Relaxed surfaces of CdS2 (Pa-3)

Miller indices refer to the conventional cell with roughly a = 6.3 Å. A slab's termination, or an adsorbate's site, needn't be the most stable one. Unless it was free, the lattice is the bulk crystal's, which may come from another functional.

A (100) slab (8 Cd and 16 S atoms), relaxed in r2SCAN+rVV10:
24
Lattice="6.3138 0 0 0 6.3138 0 0 0 25.052" pbc="T T F"
S 2.572 2.472 7.078
S 0.585 5.629 7.078
Cd 0.162 3.142 7.941
Cd 2.995 6.299 7.941
S 5.691 0.563 8.251
S 3.779 3.72 8.251
S 2.526 0.646 10.412
S 0.631 3.803 10.412
Cd 6.23 0.057 10.849
Cd 3.241 3.214 10.849
S 5.734 2.59 11.591
S 3.737 5.747 11.591
S 2.577 2.59 13.461
S 0.58 5.747 13.461
Cd 3.073 0.057 14.203
Cd 0.084 3.214 14.203
S 5.683 0.646 14.64
S 3.788 3.803 14.64
S 2.534 0.563 16.801
S 0.623 3.72 16.801
Cd 3.319 3.142 17.111
Cd 6.152 6.299 17.111
S 5.728 2.472 17.974
S 3.742 5.629 17.974

A (210) slab (16 Cd and 32 S atoms), relaxed in r2SCAN+rVV10:
48
Lattice="6.3138 0 0 0 14.1181 0 0 0 25.6745" pbc="T T F"
S 2.02 2.811 7.603
S 6.082 10.85 7.755
Cd 3.702 11.029 7.987
S 5.91 0.546 8.091
S 3.81 7.471 8.23
Cd 3.568 1.262 8.67
S 0.318 2.439 8.67
Cd 6.183 8.47 8.781
S 2.55 9.006 8.877
S 0.647 5.934 9.196
S 2.614 12.982 9.194
Cd 6.305 12.539 9.746
Cd 3.14 5.789 10.092
S 5.739 5.361 10.787
S 3.814 12.433 10.83
S 3.891 2.035 11.165
S 5.697 9.061 11.28
Cd 0.156 2.832 11.438
Cd 3.127 9.837 11.456
S 2.671 3.654 11.639
S 0.607 10.693 11.677
S 0.626 0.229 11.866
S 2.587 7.316 12.174
Cd 3.134 0.083 12.836
Cd 6.291 6.976 12.839
S 5.744 13.861 13.501
S 3.783 6.83 13.809
S 5.828 3.405 14.035
S 3.764 10.484 13.997
Cd 3.313 4.227 14.236
Cd 6.284 11.34 14.219
S 2.54 12.116 14.394
S 0.734 5.024 14.509
S 0.657 8.744 14.844
S 2.582 1.698 14.888
Cd 6.297 1.27 15.583
Cd 3.148 8.638 15.929
S 3.804 1.125 16.479
S 5.771 8.195 16.48
S 5.707 12.171 16.797
Cd 3.026 12.707 16.894
S 3.475 4.62 17.004
Cd 0.411 5.797 17.004
S 0.653 13.706 17.445
S 2.753 6.513 17.583
Cd 0.545 10.148 17.688
S 2.925 10.327 17.919
S 5.176 4.248 18.072

A (201) slab (16 Cd and 32 S atoms), relaxed in r2SCAN+rVV10 with the first 19 atoms held:
48
Lattice="6.3138 0 0 0 14.1181 0 0 0 25.3371" pbc="T T F"
S 0.601 0.806 10.551
Cd 3.157 0 10.819
Cd 0 7.059 10.819
S 5.713 13.312 11.088
S 0.601 9.614 11.425
S 3.758 7.328 11.625
S 2.556 3.629 11.963
Cd 0 2.824 12.231
Cd 3.157 9.883 12.231
S 3.758 2.018 12.5
S 2.556 12.438 12.837
S 5.713 10.151 13.037
S 0.601 6.453 13.374
Cd 3.157 5.647 13.643
Cd 0 12.706 13.643
S 5.713 4.841 13.912
S 0.601 1.143 14.249
S 3.758 12.975 14.449
S 2.556 9.277 14.786
S 2.874 1.551 6.701
S 1.297 0.266 6.778
S 0.711 9.353 7.739
Cd 6.192 1.691 8.167
S 5.702 7.805 8.255
Cd 3.183 8.682 8.427
S 0.632 4.119 8.492
S 3.713 1.778 8.639
S 2.67 12.283 8.999
Cd 3.105 4.137 9.494
Cd 0.278 11.293 9.469
S 3.882 10.741 9.75
S 2.58 6.716 10.017
S 5.742 4.522 10.16
Cd 3.099 1.329 15.21
S 3.801 7.684 15.276
Cd 0.104 8.348 15.283
S 2.555 3.886 15.705
S 5.731 1.797 15.85
S 0.677 11.873 16.164
Cd 6.243 4.504 16.407
Cd 3.377 11.328 16.382
S 5.76 10.345 16.869
Cd 2.723 6.514 17.239
S 3.763 4.255 17.392
S 0.338 6.787 17.405
Cd 6.268 13.954 17.442
S 2.496 0.662 17.72
S 3.83 13.221 18.172

A (511) slab (36 Cd and 72 S atoms), relaxed in r2SCAN+rVV10 with the first 48 atoms held:
108
Lattice="8.9291 0 0 4.4645 23.1984 0 0 0 27.9476" pbc="T T F"
S 2.232 9.143 11.79
S 8.929 16.12 11.849
S 5.847 8.326 12.021
S 9.779 19.925 12.021
S 3.082 3.703 12.08
Cd 4.465 6.014 12.05
Cd 8.929 6.014 12.05
S 3.615 15.302 12.08
Cd 6.697 17.614 12.05
Cd 11.161 17.614 12.05
S 6.697 2.886 12.311
S 4.465 19.108 12.252
S 6.697 4.847 13.005
S 4.465 11.824 13.064
S 1.383 4.03 13.236
S 5.314 15.629 13.236
Cd 4.465 1.718 13.265
Cd 8.929 1.718 13.265
S 8.08 11.006 13.295
Cd 6.697 13.318 13.265
Cd 11.161 13.318 13.265
S 12.011 22.605 13.295
S 8.929 14.812 13.467
S 6.697 21.788 13.526
S 2.232 0.551 14.22
S 8.929 7.528 14.279
S 3.615 6.71 14.51
Cd 2.232 9.022 14.481
Cd 6.697 9.022 14.481
S 9.779 11.333 14.451
S 7.546 18.309 14.51
Cd 4.465 20.621 14.481
Cd 8.929 20.621 14.481
S 10.312 22.932 14.451
S 4.465 10.516 14.682
S 11.161 17.492 14.741
S 11.161 19.454 15.435
S 4.465 3.232 15.494
S 8.08 2.414 15.725
Cd 2.232 4.726 15.696
Cd 6.697 4.726 15.696
S 5.314 7.037 15.666
S 3.082 14.013 15.725
Cd 4.465 16.325 15.696
Cd 8.929 16.325 15.696
S 5.847 18.636 15.666
S 8.929 6.22 15.897
S 6.697 13.196 15.956
S 11.979 20.456 7.186
S 6.73 19.787 7.474
S 6.875 21.776 8.063
Cd 4.459 22.308 8.063
S 10.304 20.919 8.327
S 7.64 16.42 8.393
S 11.281 15.591 8.603
Cd 8.875 18.759 8.641
Cd 4.585 18.871 8.692
S 11.225 17.547 9.316
S 3.13 12.137 9.531
S 5.931 16.716 9.553
S 8.034 0.749 9.674
Cd 9.078 14.629 9.718
S 6.779 11.341 9.777
Cd 4.435 14.428 9.77
S 6.763 13.312 10.471
S 10.37 12.507 10.704
S 4.472 20.521 10.734
S 0.821 1.07 10.775
S 7.514 7.911 10.806
Cd 10.896 22.064 10.781
Cd 6.93 22.151 10.781
Cd 4.561 10.4 10.918
S 4.48 0.421 10.981
S 2.251 7.175 11.047
Cd 8.854 10.202 10.971
S 8.024 19.618 10.968
S 6.689 15.178 16.586
Cd 6.631 0.306 16.818
Cd 2.33 0.514 16.786
S 7.487 9.845 16.83
S 0.839 2.766 16.94
Cd 8.915 12.098 16.9
S 10.31 14.361 16.855
S 4.523 22.144 16.858
Cd 4.55 12.076 17.029
S 8.143 21.356 17.077
S 4.519 1.969 17.179
S 2.437 8.936 17.167
S 2.256 10.954 17.668
S 5.78 9.942 18.011
S 8.996 17.902 18.012
Cd 6.67 19.268 18.048
Cd 11.282 19.425 18.02
Cd 9.12 8.412 18.151
S 3.68 17.04 18.278
S 9.846 21.658 18.256
S 4.556 20.825 18.485
Cd 11.14 14.993 19.249
Cd 6.82 15.267 19.198
S 4.491 13.482 19.334
S 8.115 13.014 19.413
S 5.368 17.372 19.474
S 9.053 16.625 19.667
Cd 6.896 10.824 20.108
Cd 10.891 11.011 20.237
S 8.954 9.343 20.491
S 9.745 13.279 20.695
S 4.448 11.932 20.76
